Relaxed structures from a DFT study of these cases:
- (tert-butylimido)tris(dimethylamido)tantalum adsorbed on a full inhibitor layer of aniline (bound by aniline → C6H6N* + ½ H2; 1.9 per nm²) on bare Ru(0001)
- the reaction Ta(NtBu)(NMe2)3 → C10H26N4Ta* + H* (by C-H scission; Ta(NtBu)(NMe2)3 = (tert-butylimido)tris(dimethylamido)tantalum) at a full inhibitor layer of aniline (bound by aniline → C6H6N* + ½ H2; 1.9 per nm²) on bare Ru(0001)
- the reaction [C6H5N]H* + Ta(NtBu)(NMe2)3 → [C6H5N]Ta(NtBu)(NMe2)2* + HNMe2 (Ta(NtBu)(NMe2)3 = (tert-butylimido)tris(dimethylamido)tantalum) at a full inhibitor layer of aniline (bound by aniline → C6H6N* + ½ H2; 1.9 per nm²) on bare Ru(0001)
- the reaction Ta(NtBu)(NMe2)3 → Ta(NtBu)(NMe2)2* + NMe2* (Ta(NtBu)(NMe2)3 = (tert-butylimido)tris(dimethylamido)tantalum) at a full inhibitor layer of aniline (bound by aniline → C6H6N* + ½ H2; 1.9 per nm²) on bare Ru(0001)
- (tert-butylimido)tris(dimethylamido)tantalum adsorbed on a full inhibitor layer of aniline (bound by aniline → C6H6N* + ½ H2; 1.9 per nm²), less one molecule per cell, on bare Ru(0001)
- the reaction Ta(NtBu)(NMe2)3 → Ta(NtBu)(NMe2)2* + NMe2* (Ta(NtBu)(NMe2)3 = (tert-butylimido)tris(dimethylamido)tantalum) at a full inhibitor layer of aniline (bound by aniline → C6H6N* + ½ H2; 1.9 per nm²), less one molecule per cell, on bare Ru(0001)

They can include metastable forms and reference structures, such as a clean host or a free molecule. Learned potentials proposed many of the starting structures, and made any amorphous part.

A slab (C28H45N7Ru100Ta), relaxed in r2SCAN+rVV10 with the first 50 atoms held:
181
Lattice="13.485 0 0 -6.7425 11.6784 0 0 0 27.5" pbc="T T F"
Ru 0 1.557 6
Ru 2.697 1.557 6
Ru 5.394 1.557 6
Ru 8.091 1.557 6
Ru 10.788 1.557 6
Ru -1.349 3.893 6
Ru 1.348 3.893 6
Ru 4.045 3.893 6
Ru 6.742 3.893 6
Ru 9.439 3.893 6
Ru -2.697 6.229 6
Ru 0 6.229 6
Ru 2.697 6.229 6
Ru 5.394 6.229 6
Ru 8.091 6.229 6
Ru -4.046 8.564 6
Ru -1.349 8.564 6
Ru 1.348 8.564 6
Ru 4.045 8.564 6
Ru 6.742 8.564 6
Ru -5.394 10.9 6
Ru -2.697 10.9 6
Ru 0 10.9 6
Ru 2.697 10.9 6
Ru 5.394 10.9 6
Ru 1.348 0.779 8.126
Ru 4.045 0.779 8.126
Ru 6.742 0.779 8.126
Ru 9.439 0.779 8.126
Ru 12.136 0.779 8.126
Ru 0 3.114 8.126
Ru 2.697 3.114 8.126
Ru 5.394 3.114 8.126
Ru 8.091 3.114 8.126
Ru 10.788 3.114 8.126
Ru -1.349 5.45 8.126
Ru 1.348 5.45 8.126
Ru 4.045 5.45 8.126
Ru 6.742 5.45 8.126
Ru 9.439 5.45 8.126
Ru -2.697 7.786 8.126
Ru 0 7.786 8.126
Ru 2.697 7.786 8.126
Ru 5.394 7.786 8.126
Ru 8.091 7.786 8.126
Ru -4.046 10.121 8.126
Ru -1.349 10.121 8.126
Ru 1.348 10.121 8.126
Ru 4.045 10.121 8.126
Ru 6.742 10.121 8.126
Ru -0.013 1.558 10.245
Ru 2.687 1.562 10.243
Ru -1.347 3.891 10.229
Ru 1.344 3.9 10.249
Ru 4.053 3.891 10.246
Ru 6.742 3.882 10.247
Ru 9.438 3.9 10.247
Ru 5.399 6.224 10.224
Ru -1.355 8.555 10.239
Ru 4.045 8.552 10.242
Ru -2.698 10.904 10.227
Ru 2.69 10.906 10.231
Ru 5.392 1.549 10.263
Ru 8.092 1.555 10.26
Ru 10.809 1.559 10.255
Ru -2.708 6.232 10.261
Ru -0.003 6.214 10.259
Ru 2.696 6.227 10.261
Ru 8.083 6.231 10.276
Ru -4.047 8.562 10.263
Ru 1.35 8.564 10.253
Ru 6.744 8.556 10.255
Ru -5.385 10.908 10.253
Ru -0.007 10.91 10.261
Ru 5.401 10.912 10.251
Ru 1.343 0.787 12.282
Ru 4.016 0.833 12.344
Ru 9.424 0.787 12.272
Ru 0.032 3.083 12.34
Ru 2.702 3.123 12.267
Ru 5.408 3.12 12.294
Ru 8.115 3.095 12.271
Ru 10.784 3.118 12.331
Ru 4.049 5.439 12.327
Ru -1.368 5.5 12.343
Ru 1.363 5.461 12.346
Ru 9.451 5.454 12.295
Ru -2.687 7.786 12.29
Ru 0.019 7.802 12.287
Ru 2.671 7.809 12.305
Ru 5.392 7.79 12.298
Ru -4.047 10.13 12.315
Ru -1.329 10.094 12.321
Ru 1.361 10.101 12.29
Ru 4.053 10.132 12.288
Ru 6.763 10.132 12.28
Ru 12.084 0.691 12.373
Ru 6.771 0.794 12.354
Ru 6.781 5.388 12.358
Ru 8.094 7.79 12.363
H 1.352 8.578 13.431
H 3.83 10.358 14.05
C 4.309 11.458 14.148
C 5.498 0.009 14.443
C 3.012 0.105 14.444
H 10.129 0.35 14.407
C -2.412 4.705 14.44
C 5.675 4.675 14.42
C 4.267 6.689 14.434
C 5.437 7.537 14.429
C -2.609 9.6 14.426
N 6.676 0.692 14.485
C 4.271 0.78 14.476
C -1.072 2.645 14.468
C 11.119 3.27 14.471
C 0.135 3.395 14.472
C 0.077 4.843 14.456
C 4.364 5.271 14.478
C -1.218 5.494 14.495
N 1.249 5.521 14.503
C 6.856 5.482 14.503
C 6.755 6.925 14.45
N 7.858 7.731 14.509
C -1.325 10.239 14.472
C -3.829 10.348 14.47
H 0.275 0.026 14.671
H 7.443 0.059 14.72
H 2.141 0.683 14.744
H 5.78 3.621 14.693
H 10.134 5.188 14.715
H 1.063 6.506 14.695
H 3.327 7.139 14.741
H -2.661 8.543 14.696
H 6.539 9.992 14.653
H 12.459 1.628 14.821
H 3.516 4.706 14.846
H 8.661 7.173 14.801
H 4.335 1.781 14.89
H 10.296 2.729 14.926
H 1.043 2.959 14.881
H 7.77 5.045 14.895
H -1.259 6.508 14.883
H 5.34 8.507 14.903
H -0.471 9.694 14.861
H -4.713 9.856 14.858
C 6.438 10.942 15.212
N 5.061 11.355 15.367
H 8.096 2.449 15.708
H 6.921 10.771 16.183
H 9.104 3.627 16.597
C 8.287 2.906 16.684
H 7.25 0.369 16.943
H 7.384 3.445 16.985
Ta 11.353 0.212 17.26
N 9.817 1.109 17.33
H 0.086 3.35 17.374
H 6.044 9.286 17.433
H -1.677 3.27 17.492
C 8.639 1.838 17.728
H 1.407 1.28 17.76
C 7.464 0.867 17.888
N -0.701 1.457 17.871
C -0.749 2.905 17.931
H 4.756 8.242 18.027
H 6.564 1.403 18.201
C 5.344 9.141 18.259
C 0.559 0.941 18.374
N 4.481 10.296 18.446
H -6.175 11.525 18.381
H 7.696 0.11 18.64
H 9.766 3.209 18.979
H -0.685 3.264 18.969
C 8.921 2.525 19.072
H 5.932 8.931 19.164
H 2.887 9.208 19.305
H 0.742 1.271 19.406
H 8.048 3.091 19.407
C 3.532 10.071 19.52
H 2.901 10.947 19.658
H 9.165 1.781 19.834
H 4.052 9.866 20.466

A slab (C28H45N7Ru100Ta), relaxed in r2SCAN+rVV10 with the first 50 atoms held:
181
Lattice="13.485 0 0 -6.7425 11.6784 0 0 0 27.5" pbc="T T F"
Ru 0 1.557 6
Ru 2.697 1.557 6
Ru 5.394 1.557 6
Ru 8.091 1.557 6
Ru 10.788 1.557 6
Ru -1.349 3.893 6
Ru 1.348 3.893 6
Ru 4.045 3.893 6
Ru 6.742 3.893 6
Ru 9.439 3.893 6
Ru -2.697 6.229 6
Ru 0 6.229 6
Ru 2.697 6.229 6
Ru 5.394 6.229 6
Ru 8.091 6.229 6
Ru -4.046 8.564 6
Ru -1.349 8.564 6
Ru 1.348 8.564 6
Ru 4.045 8.564 6
Ru 6.742 8.564 6
Ru -5.394 10.9 6
Ru -2.697 10.9 6
Ru 0 10.9 6
Ru 2.697 10.9 6
Ru 5.394 10.9 6
Ru 1.348 0.779 8.126
Ru 4.045 0.779 8.126
Ru 6.742 0.779 8.126
Ru 9.439 0.779 8.126
Ru 12.136 0.779 8.126
Ru 0 3.114 8.126
Ru 2.697 3.114 8.126
Ru 5.394 3.114 8.126
Ru 8.091 3.114 8.126
Ru 10.788 3.114 8.126
Ru -1.349 5.45 8.126
Ru 1.348 5.45 8.126
Ru 4.045 5.45 8.126
Ru 6.742 5.45 8.126
Ru 9.439 5.45 8.126
Ru -2.697 7.786 8.126
Ru 0 7.786 8.126
Ru 2.697 7.786 8.126
Ru 5.394 7.786 8.126
Ru 8.091 7.786 8.126
Ru -4.046 10.121 8.126
Ru -1.349 10.121 8.126
Ru 1.348 10.121 8.126
Ru 4.045 10.121 8.126
Ru 6.742 10.121 8.126
Ru 2.691 1.564 10.234
Ru -1.347 3.892 10.232
Ru 1.35 3.905 10.242
Ru 9.44 3.9 10.249
Ru 5.4 6.229 10.223
Ru -1.346 8.555 10.236
Ru 4.041 8.567 10.242
Ru 6.747 8.564 10.244
Ru -5.39 10.905 10.248
Ru -2.693 10.909 10.221
Ru 5.415 1.546 10.277
Ru 8.093 1.549 10.254
Ru 0 1.557 10.251
Ru 10.799 1.562 10.257
Ru 4.058 3.888 10.252
Ru 6.742 3.881 10.256
Ru -2.707 6.226 10.263
Ru 0.006 6.216 10.265
Ru 2.701 6.233 10.258
Ru 8.083 6.23 10.275
Ru -4.043 8.559 10.257
Ru 1.353 8.567 10.254
Ru 0.006 10.923 10.258
Ru 2.701 10.918 10.256
Ru 5.404 10.904 10.256
Ru 12.157 0.733 12.304
Ru 1.364 0.769 12.293
Ru 4.02 0.834 12.335
Ru 9.455 0.757 12.294
Ru 2.71 3.131 12.266
Ru 5.411 3.112 12.298
Ru 8.101 3.088 12.292
Ru 4.058 5.434 12.314
Ru 6.775 5.408 12.347
Ru 9.444 5.449 12.294
Ru -1.355 5.489 12.329
Ru -2.688 7.781 12.287
Ru 0.026 7.812 12.274
Ru 2.668 7.846 12.298
Ru 5.383 7.835 12.312
Ru 8.103 7.797 12.345
Ru -4.048 10.113 12.319
Ru -1.333 10.094 12.29
Ru 1.389 10.099 12.286
Ru 4.041 10.164 12.292
Ru 6.724 10.159 12.28
Ru 0.042 3.073 12.353
Ru 10.793 3.106 12.351
Ru 1.375 5.492 12.355
Ru 6.809 0.755 12.498
C 2.853 0.201 14.381
C -0.887 2.535 14.431
C 5.584 4.864 14.438
C 4.308 6.963 14.383
C 6.788 7.05 14.433
C 5.517 7.741 14.438
C -2.91 9.623 14.415
C -1.577 10.181 14.406
C -1.403 11.625 14.401
N 6.591 0.494 14.509
C 4.159 0.798 14.452
C 11.263 3.087 14.475
H 7.683 3.181 14.504
C 0.264 3.375 14.473
C -2.372 4.509 14.461
C 0.1 4.818 14.452
C -1.234 5.385 14.481
C 4.314 5.531 14.459
N 1.224 5.578 14.503
C 6.807 5.606 14.486
N 7.94 7.775 14.487
C -4.066 10.45 14.462
H 3.374 7.465 14.643
H 2.003 0.818 14.687
H -0.775 1.492 14.727
H 5.615 3.814 14.736
H 0.965 6.55 14.679
H -3.02 8.583 14.724
H 10.155 4.93 14.761
H 8.706 7.157 14.758
H -4.994 10.033 14.834
H 1.458 10.271 14.776
H 4.287 1.78 14.898
H 10.503 2.479 14.94
H 1.209 3.011 14.867
H 3.435 5.039 14.857
H 7.701 5.159 14.898
H -1.344 6.383 14.899
H 5.51 8.739 14.862
H -0.784 9.599 14.857
H 8.689 1.952 15.181
H 3.687 9.791 15.171
H 3.43 11.528 15.298
C 8.113 2.848 15.489
H 8.847 3.59 15.826
N 1.736 10.353 15.768
C 3.193 10.569 15.764
H 1.929 8.242 15.923
H 0.347 8.902 16.422
C 1.422 9.072 16.427
Ta 7.273 0.532 16.53
N 7.146 2.535 16.491
H 3.563 10.556 16.787
H 6.249 4.404 16.949
H -3.438 11.349 16.864
H 9.796 2.245 17.242
H -2.172 9.236 17.289
C 6.789 3.574 17.422
H 1.76 9.112 17.461
N -0.806 11.525 17.471
H 10.831 0.935 17.825
H 3.629 1.126 17.819
C 3.55 0.037 17.86
H 7.681 3.998 17.91
N 8.739 0.569 17.968
C 9.875 1.462 17.995
H 6.151 3.152 18.197
C -1.973 9.576 18.308
C -1.871 11.106 18.338
H -4.007 11.448 18.539
H -1.04 9.124 18.653
H 9.962 1.956 18.975
H -2.784 9.229 18.952
H 3.01 10.687 18.997
H 1.235 10.641 19.078
C 2.097 11.306 19.061
H 5.256 0.99 19.789
C -1.583 11.582 19.768
H 8.888 0.15 20.029
H -0.654 11.151 20.142
H -2.395 11.291 20.439

A slab (C26H38N6Ru100Ta), relaxed in r2SCAN+rVV10 with the first 50 atoms held:
171
Lattice="13.485 0 0 -6.7425 11.6784 0 0 0 27.5" pbc="T T F"
Ru 0 1.557 6
Ru 2.697 1.557 6
Ru 5.394 1.557 6
Ru 8.091 1.557 6
Ru 10.788 1.557 6
Ru -1.349 3.893 6
Ru 1.348 3.893 6
Ru 4.045 3.893 6
Ru 6.742 3.893 6
Ru 9.439 3.893 6
Ru -2.697 6.229 6
Ru 0 6.229 6
Ru 2.697 6.229 6
Ru 5.394 6.229 6
Ru 8.091 6.229 6
Ru -4.046 8.564 6
Ru -1.349 8.564 6
Ru 1.348 8.564 6
Ru 4.045 8.564 6
Ru 6.742 8.564 6
Ru -5.394 10.9 6
Ru -2.697 10.9 6
Ru 0 10.9 6
Ru 2.697 10.9 6
Ru 5.394 10.9 6
Ru 1.348 0.779 8.126
Ru 4.045 0.779 8.126
Ru 6.742 0.779 8.126
Ru 9.439 0.779 8.126
Ru 12.136 0.779 8.126
Ru 0 3.114 8.126
Ru 2.697 3.114 8.126
Ru 5.394 3.114 8.126
Ru 8.091 3.114 8.126
Ru 10.788 3.114 8.126
Ru -1.349 5.45 8.126
Ru 1.348 5.45 8.126
Ru 4.045 5.45 8.126
Ru 6.742 5.45 8.126
Ru 9.439 5.45 8.126
Ru -2.697 7.786 8.126
Ru 0 7.786 8.126
Ru 2.697 7.786 8.126
Ru 5.394 7.786 8.126
Ru 8.091 7.786 8.126
Ru -4.046 10.121 8.126
Ru -1.349 10.121 8.126
Ru 1.348 10.121 8.126
Ru 4.045 10.121 8.126
Ru 6.742 10.121 8.126
Ru 2.69 1.562 10.237
Ru 8.099 1.551 10.246
Ru -1.349 3.893 10.227
Ru 1.346 3.901 10.25
Ru 4.053 3.89 10.248
Ru 6.743 3.879 10.248
Ru 9.44 3.897 10.247
Ru 5.396 6.228 10.222
Ru -1.347 8.554 10.238
Ru 4.039 8.563 10.249
Ru 6.745 8.561 10.248
Ru -2.698 10.904 10.22
Ru 5.407 1.543 10.274
Ru -0.005 1.552 10.253
Ru 10.798 1.551 10.251
Ru -2.706 6.23 10.261
Ru 0.004 6.218 10.267
Ru 2.697 6.234 10.262
Ru 8.083 6.23 10.271
Ru -4.045 8.561 10.261
Ru 1.35 8.568 10.261
Ru -5.392 10.902 10.256
Ru 0.002 10.914 10.267
Ru 2.695 10.912 10.259
Ru 5.4 10.899 10.261
Ru 12.152 0.728 12.306
Ru 1.347 0.773 12.301
Ru 4.02 0.829 12.321
Ru 9.441 0.77 12.293
Ru 0.034 3.083 12.32
Ru 2.704 3.121 12.268
Ru 5.416 3.111 12.298
Ru 8.11 3.08 12.273
Ru 10.777 3.099 12.335
Ru 4.053 5.435 12.315
Ru 6.778 5.394 12.334
Ru 9.444 5.447 12.293
Ru -1.364 5.495 12.337
Ru -2.686 7.786 12.29
Ru 0.03 7.808 12.282
Ru 2.659 7.829 12.3
Ru 5.393 7.813 12.31
Ru 8.106 7.783 12.35
Ru -4.056 10.116 12.325
Ru -1.333 10.093 12.299
Ru 1.378 10.105 12.301
Ru 4.037 10.152 12.31
Ru 6.723 10.156 12.284
Ru 6.795 0.783 12.423
Ru 1.367 5.47 12.358
C 2.824 0.117 14.403
C 4.098 0.785 14.447
C -1.172 2.561 14.431
C -2.458 4.652 14.441
C 0.031 4.742 14.448
C 5.586 4.777 14.415
C 4.33 6.885 14.41
C 6.817 6.944 14.436
C 5.55 7.645 14.437
C -2.824 9.598 14.424
H 3.744 9.873 14.45
C -1.523 10.221 14.423
C -1.43 11.674 14.389
N 6.539 0.6 14.479
C 11.041 3.22 14.481
C 0.061 3.291 14.456
C -1.249 5.422 14.489
N 1.216 5.408 14.5
C 4.323 5.456 14.465
C 6.822 5.499 14.477
N 7.965 7.677 14.489
C -4.022 10.367 14.483
H 1.94 0.694 14.688
H 12.346 1.505 14.704
H 5.608 3.715 14.676
H 10.099 5.155 14.717
H 1.047 6.384 14.747
H 3.412 7.397 14.691
H -2.883 8.55 14.724
H 3.438 4.958 14.847
H 8.739 7.068 14.754
H -4.929 9.898 14.844
H 4.171 1.778 14.878
H 10.19 2.686 14.894
H 0.951 2.836 14.878
H 7.709 5.008 14.859
H -1.27 6.43 14.896
H 5.557 8.638 14.869
H -0.692 9.692 14.88
H 3.816 11.521 15.105
C 3.61 10.484 15.387
H 1.806 8.337 15.492
N 2.294 10.335 15.936
Ta 7.811 0.238 15.973
H 7.332 3.199 16.031
H 4.384 10.148 16.095
H 8.886 3.956 16.445
C 2.001 8.984 16.363
N 8.835 1.855 16.592
C 8.189 3.144 16.705
H 2.841 8.551 16.922
H 1.113 8.98 16.993
H -2.728 11.04 17.064
N -0.082 11.417 17.233
H 10.725 2.486 17.278
H 10.408 0.751 17.452
C 9.951 1.741 17.514
H 4.346 1.03 17.553
H 7.833 3.339 17.727
H -1.299 9.154 17.946
C -2.394 11.67 17.891
C -0.983 11.263 18.335
H 9.636 1.905 18.554
H -3.104 11.568 18.716
C -0.995 9.794 18.778
H 0 9.488 19.106
H 6.219 1.52 19.188
C 6.214 0.474 19.5
H -1.693 9.644 19.605
H 7.226 0.201 19.806
H 5.547 0.369 20.36

A slab (C22H39N6Ru100Ta), relaxed in r2SCAN+rVV10 with the first 50 atoms held:
168
Lattice="13.485 0 0 -6.7425 11.6784 0 0 0 27.5" pbc="T T F"
Ru 0 1.557 6
Ru 2.697 1.557 6
Ru 5.394 1.557 6
Ru 8.091 1.557 6
Ru 10.788 1.557 6
Ru -1.349 3.893 6
Ru 1.348 3.893 6
Ru 4.045 3.893 6
Ru 6.742 3.893 6
Ru 9.439 3.893 6
Ru -2.697 6.229 6
Ru 0 6.229 6
Ru 2.697 6.229 6
Ru 5.394 6.229 6
Ru 8.091 6.229 6
Ru -4.046 8.564 6
Ru -1.349 8.564 6
Ru 1.348 8.564 6
Ru 4.045 8.564 6
Ru 6.742 8.564 6
Ru -5.394 10.9 6
Ru -2.697 10.9 6
Ru 0 10.9 6
Ru 2.697 10.9 6
Ru 5.394 10.9 6
Ru 1.348 0.779 8.126
Ru 4.045 0.779 8.126
Ru 6.742 0.779 8.126
Ru 9.439 0.779 8.126
Ru 12.136 0.779 8.126
Ru 0 3.114 8.126
Ru 2.697 3.114 8.126
Ru 5.394 3.114 8.126
Ru 8.091 3.114 8.126
Ru 10.788 3.114 8.126
Ru -1.349 5.45 8.126
Ru 1.348 5.45 8.126
Ru 4.045 5.45 8.126
Ru 6.742 5.45 8.126
Ru 9.439 5.45 8.126
Ru -2.697 7.786 8.126
Ru 0 7.786 8.126
Ru 2.697 7.786 8.126
Ru 5.394 7.786 8.126
Ru 8.091 7.786 8.126
Ru -4.046 10.121 8.126
Ru -1.349 10.121 8.126
Ru 1.348 10.121 8.126
Ru 4.045 10.121 8.126
Ru 6.742 10.121 8.126
Ru 8.098 1.548 10.248
Ru 2.687 1.568 10.246
Ru 9.449 3.898 10.227
Ru 5.398 6.228 10.225
Ru -1.346 8.56 10.242
Ru 1.348 8.561 10.236
Ru 4.039 8.555 10.249
Ru -5.388 10.915 10.241
Ru -2.693 10.906 10.228
Ru 2.701 10.911 10.241
Ru 5.393 10.909 10.22
Ru -0.022 1.574 10.29
Ru 5.395 1.552 10.262
Ru 10.806 1.565 10.263
Ru -1.341 3.87 10.274
Ru 1.336 3.887 10.252
Ru 4.05 3.892 10.251
Ru 6.737 3.889 10.255
Ru -2.694 6.225 10.258
Ru -0.002 6.225 10.251
Ru 2.701 6.235 10.25
Ru 8.085 6.234 10.271
Ru -4.046 8.565 10.256
Ru 6.744 8.555 10.257
Ru -0.008 10.906 10.252
Ru 9.436 0.745 12.263
Ru 1.366 0.812 12.277
Ru 6.8 0.78 12.349
Ru 2.698 3.121 12.272
Ru 5.387 3.121 12.293
Ru 8.111 3.098 12.258
Ru 4.042 5.445 12.328
Ru -1.34 5.492 12.276
Ru 1.333 5.461 12.293
Ru 9.47 5.472 12.265
Ru -2.655 7.742 12.292
Ru 0.024 7.761 12.278
Ru 2.643 7.816 12.295
Ru 5.386 7.817 12.307
Ru -4.036 10.143 12.306
Ru -1.308 10.075 12.33
Ru 1.388 10.099 12.264
Ru 4.011 10.115 12.263
Ru 6.751 10.14 12.255
Ru 4.028 0.827 12.358
Ru 6.78 5.399 12.375
Ru 8.106 7.806 12.358
Ru 12.119 0.712 12.476
Ru 0.026 3.125 12.517
Ru 10.752 3.146 12.483
H 1.808 5.308 14.214
H 6.666 10.059 14.249
H 8.147 3.284 14.278
C 3.14 0.088 14.439
C 5.694 4.794 14.424
C 4.3 6.829 14.407
C 6.784 7.032 14.441
C 5.477 7.658 14.431
C -2.508 9.57 14.409
C -3.725 10.331 14.447
N 6.8 0.634 14.508
C 4.403 0.746 14.478
C 4.389 5.406 14.458
H 9.714 5.51 14.474
C 6.876 5.592 14.51
N 7.893 7.827 14.504
H 4.01 10.121 14.464
C -1.22 10.194 14.478
C -1.122 11.64 14.453
N 12.129 0.087 14.59
N 10.268 3.456 14.629
H 2.289 0.688 14.741
Ta 11.927 2.187 14.729
N 0.012 3.225 14.688
H 5.77 3.746 14.725
H 3.359 7.294 14.701
H -2.565 8.508 14.663
H 0.81 11.644 14.688
H 8.689 7.271 14.81
H -6.032 11.567 14.829
H 4.483 1.741 14.902
H 8.953 1.817 14.867
C 8.961 2.9 14.947
H 2.636 2.977 14.854
H 3.593 4.845 14.913
H -2.092 5.212 14.921
H 0.227 5.89 14.877
H 5.406 8.62 14.915
H -0.37 9.63 14.851
H -4.601 9.852 14.869
C 6.555 10.969 14.898
H 3.299 11.665 14.931
H 7.77 5.181 14.955
C 4.195 11.053 15.045
C 10.377 4.844 15.064
C 1.149 5.358 15.111
C 0.867 3.954 15.629
C 2.156 3.157 15.827
H 1.72 5.949 15.834
H 6.494 10.522 15.9
H 8.624 3.179 15.954
H 10.09 4.961 16.119
H 4.299 10.761 16.098
H 1.921 2.188 16.274
H 2.86 3.673 16.486
N 11.577 1.909 16.75
H -0.763 4.645 16.901
H -0.248 0.608 16.952
C 0.199 4.139 17
H 10.095 3.344 17.2
C 12.394 0.99 17.525
H 0.038 3.187 17.493
H 0.847 4.752 17.632
C 10.702 2.587 17.682
H 11.813 0.135 17.907
H 10.022 1.88 18.183
H -0.672 1.491 18.41
H 11.281 3.086 18.475

A slab (C22H39N6Ru100Ta), relaxed in r2SCAN+rVV10 with the first 50 atoms held:
168
Lattice="13.485 0 0 -6.7425 11.6784 0 0 0 27.5" pbc="T T F"
Ru 0 1.557 6
Ru 2.697 1.557 6
Ru 5.394 1.557 6
Ru 8.091 1.557 6
Ru 10.788 1.557 6
Ru -1.349 3.893 6
Ru 1.348 3.893 6
Ru 4.045 3.893 6
Ru 6.742 3.893 6
Ru 9.439 3.893 6
Ru -2.697 6.229 6
Ru 0 6.229 6
Ru 2.697 6.229 6
Ru 5.394 6.229 6
Ru 8.091 6.229 6
Ru -4.046 8.564 6
Ru -1.349 8.564 6
Ru 1.348 8.564 6
Ru 4.045 8.564 6
Ru 6.742 8.564 6
Ru -5.394 10.9 6
Ru -2.697 10.9 6
Ru 0 10.9 6
Ru 2.697 10.9 6
Ru 5.394 10.9 6
Ru 1.348 0.779 8.126
Ru 4.045 0.779 8.126
Ru 6.742 0.779 8.126
Ru 9.439 0.779 8.126
Ru 12.136 0.779 8.126
Ru 0 3.114 8.126
Ru 2.697 3.114 8.126
Ru 5.394 3.114 8.126
Ru 8.091 3.114 8.126
Ru 10.788 3.114 8.126
Ru -1.349 5.45 8.126
Ru 1.348 5.45 8.126
Ru 4.045 5.45 8.126
Ru 6.742 5.45 8.126
Ru 9.439 5.45 8.126
Ru -2.697 7.786 8.126
Ru 0 7.786 8.126
Ru 2.697 7.786 8.126
Ru 5.394 7.786 8.126
Ru 8.091 7.786 8.126
Ru -4.046 10.121 8.126
Ru -1.349 10.121 8.126
Ru 1.348 10.121 8.126
Ru 4.045 10.121 8.126
Ru 6.742 10.121 8.126
Ru 2.679 1.559 10.243
Ru 8.093 1.551 10.248
Ru 1.345 3.901 10.224
Ru 4.051 3.894 10.247
Ru 6.739 3.885 10.249
Ru 9.443 3.904 10.236
Ru -0.001 6.228 10.239
Ru 5.393 6.22 10.221
Ru -1.349 8.56 10.24
Ru 1.349 8.57 10.241
Ru 4.038 8.566 10.239
Ru 6.744 8.559 10.247
Ru -2.694 10.898 10.227
Ru 5.383 10.92 10.216
Ru 5.391 1.548 10.26
Ru -0.036 1.565 10.292
Ru 10.814 1.564 10.274
Ru -1.345 3.878 10.259
Ru -2.697 6.233 10.254
Ru 2.701 6.239 10.255
Ru 8.084 6.236 10.267
Ru -4.048 8.566 10.261
Ru -5.392 10.924 10.253
Ru -0.003 10.906 10.257
Ru 2.714 10.903 10.256
Ru 1.33 0.797 12.295
Ru 4.022 0.813 12.312
Ru 9.433 0.758 12.269
Ru 2.695 3.121 12.256
Ru 5.389 3.118 12.293
Ru 8.105 3.104 12.255
Ru -1.35 5.498 12.268
Ru 1.344 5.485 12.268
Ru 9.467 5.476 12.27
Ru -2.663 7.745 12.302
Ru 0.03 7.757 12.273
Ru 2.654 7.826 12.296
Ru 5.382 7.785 12.273
Ru -4.042 10.131 12.327
Ru -1.297 10.068 12.343
Ru 1.388 10.097 12.275
Ru 4.109 10.142 12.333
Ru 6.762 10.153 12.263
Ru 6.773 0.796 12.351
Ru 0.069 3.163 12.418
Ru 10.723 3.173 12.424
Ru 4.018 5.443 12.356
Ru 6.775 5.393 12.355
Ru 8.083 7.793 12.358
Ru 12.074 0.76 12.681
H 6.796 9.981 14.223
N 4.826 10.955 14.163
C 4.186 0.626 14.442
C 5.628 4.635 14.418
C 4.199 6.637 14.419
C 6.687 6.894 14.428
C 5.365 7.491 14.382
C -2.395 9.438 14.414
C -3.74 11.486 14.431
C -1.257 11.657 14.439
N 6.6 0.765 14.497
C 4.315 5.225 14.499
H 1.439 5.434 14.542
C 6.802 5.457 14.499
N 7.787 7.706 14.494
C -3.689 10.066 14.471
C -1.19 10.21 14.488
H 2.476 2.966 14.555
H 8.212 3.041 14.574
N 10.326 3.326 14.636
N 0.433 3.562 14.62
H 2.06 0.262 14.712
Ta -1.304 2.438 14.705
H 5.737 3.583 14.7
H 9.733 5.367 14.692
H -0.318 5.548 14.658
H 3.263 7.099 14.733
H -2.333 8.378 14.675
H 2.814 11.275 14.679
H 7.394 0.189 14.777
H 9.172 1.576 14.762
H 8.589 7.153 14.796
H 5.252 8.455 14.842
C 6.059 10.548 14.845
H 4.149 1.61 14.899
H 3.515 4.641 14.93
H 7.706 5.045 14.924
H -4.532 9.503 14.858
H -0.279 9.753 14.862
C 0.539 4.966 15
C 9.12 2.622 15.052
C 1.577 2.853 15.192
H -2.118 5.076 15.225
C 3.754 11.012 15.168
H 1.362 1.792 15.279
C 10.362 4.651 15.252
H 6.565 11.412 15.275
H 3.622 10.014 15.608
H 5.858 9.849 15.665
H 10.729 0.053 15.958
H 8.981 2.685 16.14
H 0.647 5.068 16.09
H 1.806 3.237 16.193
H 10.022 4.603 16.295
N 12.276 1.745 16.378
H -6.447 11.556 17.634
H 5.361 10.992 17.68
C 12.319 1.479 17.79
H 10.201 0.997 17.928
C 12.799 0.051 18.081
H 0.817 2.31 18.087
H 10.581 2.7 18.22
H -0.495 3.495 18.223
C 10.919 1.675 18.392
C -0.198 2.469 18.455
H 6.138 11.568 19.159
H 10.924 1.487 19.469
H -0.193 2.345 19.542
